Relaxed structures from a DFT study of CH3C(O)CHC(CH2)O adsorbed on Ru(0001) precovered with 15.7 Si per nm²

They can include metastable forms and reference structures, such as a clean host or a free molecule. Learned potentials proposed many of the starting structures, and made any amorphous part.

A slab (C5H6O2Ru100Si25), relaxed in rev-vdW-DF2 with the first 50 atoms held:
138
Lattice="13.5531 0 0 -6.7765 11.7373 0 0 0 25" pbc="T T F"
Ru 0 1.565 6
Ru 2.711 1.565 6
Ru 5.421 1.565 6
Ru 8.132 1.565 6
Ru 10.842 1.565 6
Ru -1.355 3.912 6
Ru 1.355 3.912 6
Ru 4.066 3.912 6
Ru 6.777 3.912 6
Ru 9.487 3.912 6
Ru -2.711 6.26 6
Ru 0 6.26 6
Ru 2.711 6.26 6
Ru 5.421 6.26 6
Ru 8.132 6.26 6
Ru -4.066 8.607 6
Ru -1.355 8.607 6
Ru 1.355 8.607 6
Ru 4.066 8.607 6
Ru 6.776 8.607 6
Ru -5.421 10.955 6
Ru -2.711 10.955 6
Ru 0 10.955 6
Ru 2.711 10.955 6
Ru 5.421 10.955 6
Ru 1.355 0.782 8.138
Ru 4.066 0.782 8.138
Ru 6.777 0.782 8.138
Ru 9.487 0.782 8.138
Ru 12.198 0.782 8.138
Ru 0 3.13 8.138
Ru 2.711 3.13 8.138
Ru 5.421 3.13 8.138
Ru 8.132 3.13 8.138
Ru 10.843 3.13 8.138
Ru -1.355 5.477 8.138
Ru 1.355 5.477 8.138
Ru 4.066 5.477 8.138
Ru 6.777 5.477 8.138
Ru 9.487 5.477 8.138
Ru -2.711 7.825 8.138
Ru 0 7.825 8.138
Ru 2.711 7.825 8.138
Ru 5.421 7.825 8.138
Ru 8.132 7.825 8.138
Ru -4.066 10.172 8.138
Ru -1.355 10.172 8.138
Ru 1.355 10.172 8.138
Ru 4.066 10.172 8.138
Ru 6.777 10.172 8.138
Ru 5.413 1.563 10.236
Ru 8.143 1.57 10.238
Ru -1.367 3.923 10.242
Ru 1.352 3.919 10.237
Ru 4.072 3.913 10.234
Ru 8.113 6.239 10.248
Ru -2.707 6.265 10.233
Ru 2.712 6.259 10.247
Ru -4.067 8.61 10.215
Ru -2.712 10.947 10.25
Ru -0.008 10.945 10.229
Ru 2.713 10.958 10.199
Ru -0.016 1.545 10.27
Ru 2.704 1.55 10.261
Ru 10.862 1.557 10.259
Ru 6.777 3.916 10.251
Ru 9.5 3.902 10.251
Ru 0.011 6.281 10.266
Ru 5.436 6.269 10.277
Ru -1.334 8.599 10.257
Ru 1.33 8.598 10.25
Ru 4.083 8.599 10.252
Ru 6.769 8.607 10.259
Ru -5.433 10.972 10.252
Ru 5.442 10.969 10.255
Ru 9.467 0.75 12.334
Ru -0.009 3.193 12.343
Ru -2.727 7.841 12.335
Ru 8.187 7.793 12.337
Ru -4.046 10.143 12.34
Ru 1.374 10.205 12.342
Ru 4.01 10.167 12.297
Ru 4.081 0.764 12.432
Ru 6.779 0.778 12.358
Ru 2.722 3.13 12.354
Ru 5.413 3.108 12.432
Ru 8.144 3.11 12.424
Ru 10.849 3.147 12.443
Ru -1.372 5.511 12.437
Ru 4.075 5.455 12.404
Ru 9.489 5.456 12.387
Ru 2.705 7.831 12.396
Ru -1.335 10.18 12.439
Ru 1.379 0.808 12.535
Ru 6.784 5.441 12.451
Ru 1.381 5.458 12.472
Ru 0.003 7.843 12.537
Ru 6.825 10.156 12.507
Ru 5.405 7.827 12.556
Ru 12.17 0.806 12.668
Si 6.996 8.524 14.215
Si 5.289 10.758 14.184
Si 10.624 1.534 14.337
Si 0.093 1.848 14.261
Si 8.257 6.318 14.322
Si 1.462 8.86 14.336
Si -5.248 10.958 14.299
Si 8.168 1.442 14.364
Si 2.819 1.58 14.404
Si 6.781 3.608 14.381
Si 4 3.842 14.389
Si 1.44 3.923 14.425
Si 9.517 3.863 14.403
Si 0.05 6.114 14.367
Si 2.798 6.255 14.397
Si 5.339 6.259 14.351
Si -2.871 6.419 14.37
Si -1.622 8.654 14.357
Si 3.892 8.72 14.382
Si -2.769 10.822 14.394
Si 0.127 11.048 14.367
Si 5.401 1.442 14.45
Si -1.492 4.175 14.484
O 7.267 8.999 15.806
O -0.122 1.476 15.93
Si 0.009 7.881 15.992
C 7.396 10.443 16.003
Si 6.803 5.367 16.051
C 5.947 10.965 16.086
C 12.444 0.628 16.258
C 11.116 1.183 16.314
H 10.341 0.513 16.707
H 5.319 10.297 16.695
H 11.07 2.186 16.758
H -4.369 10.202 17.188
C -5.358 10.676 17.27
H 1.559 0.016 17.436
H -5.886 10.242 18.134

A slab (C5H6O2Ru100Si25), relaxed in rev-vdW-DF2 with the first 50 atoms held:
138
Lattice="13.5531 0 0 -6.7765 11.7373 0 0 0 25" pbc="T T F"
Ru 0 1.565 6
Ru 2.711 1.565 6
Ru 5.421 1.565 6
Ru 8.132 1.565 6
Ru 10.842 1.565 6
Ru -1.355 3.912 6
Ru 1.355 3.912 6
Ru 4.066 3.912 6
Ru 6.777 3.912 6
Ru 9.487 3.912 6
Ru -2.711 6.26 6
Ru 0 6.26 6
Ru 2.711 6.26 6
Ru 5.421 6.26 6
Ru 8.132 6.26 6
Ru -4.066 8.607 6
Ru -1.355 8.607 6
Ru 1.355 8.607 6
Ru 4.066 8.607 6
Ru 6.776 8.607 6
Ru -5.421 10.955 6
Ru -2.711 10.955 6
Ru 0 10.955 6
Ru 2.711 10.955 6
Ru 5.421 10.955 6
Ru 1.355 0.782 8.138
Ru 4.066 0.782 8.138
Ru 6.777 0.782 8.138
Ru 9.487 0.782 8.138
Ru 12.198 0.782 8.138
Ru 0 3.13 8.138
Ru 2.711 3.13 8.138
Ru 5.421 3.13 8.138
Ru 8.132 3.13 8.138
Ru 10.843 3.13 8.138
Ru -1.355 5.477 8.138
Ru 1.355 5.477 8.138
Ru 4.066 5.477 8.138
Ru 6.777 5.477 8.138
Ru 9.487 5.477 8.138
Ru -2.711 7.825 8.138
Ru 0 7.825 8.138
Ru 2.711 7.825 8.138
Ru 5.421 7.825 8.138
Ru 8.132 7.825 8.138
Ru -4.066 10.172 8.138
Ru -1.355 10.172 8.138
Ru 1.355 10.172 8.138
Ru 4.066 10.172 8.138
Ru 6.777 10.172 8.138
Ru 5.413 1.565 10.234
Ru 8.139 1.573 10.232
Ru 10.86 1.556 10.244
Ru -1.349 3.924 10.242
Ru 1.351 3.918 10.241
Ru 4.074 3.912 10.234
Ru 9.487 3.904 10.229
Ru 8.106 6.242 10.248
Ru -2.702 6.264 10.23
Ru 2.711 6.261 10.244
Ru -4.068 8.61 10.212
Ru -2.712 10.947 10.247
Ru -0.006 10.945 10.228
Ru 2.721 10.95 10.204
Ru -0.011 1.543 10.277
Ru 2.699 1.551 10.26
Ru 6.784 3.914 10.265
Ru 0.007 6.278 10.27
Ru 5.438 6.268 10.282
Ru -1.332 8.597 10.255
Ru 1.33 8.596 10.253
Ru 4.083 8.603 10.256
Ru 6.768 8.609 10.255
Ru -5.433 10.975 10.257
Ru 5.44 10.967 10.257
Ru 6.777 0.775 12.346
Ru 9.467 0.756 12.316
Ru -2.725 7.841 12.326
Ru 8.189 7.797 12.332
Ru -4.046 10.142 12.334
Ru 1.375 10.205 12.339
Ru 4.027 10.183 12.333
Ru 4.079 0.762 12.42
Ru 2.727 3.134 12.352
Ru 5.418 3.107 12.435
Ru -0.011 3.178 12.395
Ru 10.841 3.153 12.358
Ru 4.077 5.454 12.399
Ru 9.489 5.458 12.363
Ru 2.707 7.831 12.399
Ru -1.332 10.178 12.43
Ru 8.156 3.096 12.465
Ru 6.786 5.434 12.473
Ru -1.381 5.5 12.464
Ru 1.382 5.465 12.463
Ru 0.003 7.837 12.548
Ru 5.403 7.826 12.545
Ru 6.81 10.168 12.518
Ru 1.374 0.813 12.575
Ru 12.159 0.801 12.625
Si 6.987 8.525 14.192
Si 10.643 1.605 14.306
Si 0.007 1.786 14.301
Si 8.29 6.331 14.303
Si -1.62 8.65 14.349
Si 1.459 8.85 14.331
Si 5.307 10.835 14.258
Si -5.229 10.931 14.302
Si 5.391 1.409 14.434
Si 8.213 1.377 14.386
Si 2.83 1.592 14.406
Si 6.792 3.517 14.415
Si 4.016 3.849 14.387
Si 1.455 3.935 14.428
Si 9.564 3.91 14.395
Si 0.023 6.07 14.382
Si 2.793 6.253 14.396
Si 5.3 6.283 14.36
Si -2.845 6.412 14.361
Si 3.896 8.738 14.38
Si -2.758 10.814 14.381
Si 0.135 11.053 14.37
Si -1.473 4.043 14.456
O 7.271 8.945 15.786
O -0.003 1.496 15.954
Si 6.82 5.361 15.987
Si 0.006 7.866 15.98
C 7.447 10.382 15.998
C 6.011 10.958 16.083
C 12.701 0.613 16.587
H 5.423 10.285 16.728
H -4.325 10.05 17.17
C -5.289 10.571 17.259
H -5.094 11.639 17.432
C 11.894 1.049 17.565
H 11.872 2.104 17.834
H 11.256 0.352 18.104
H -5.834 10.162 18.125
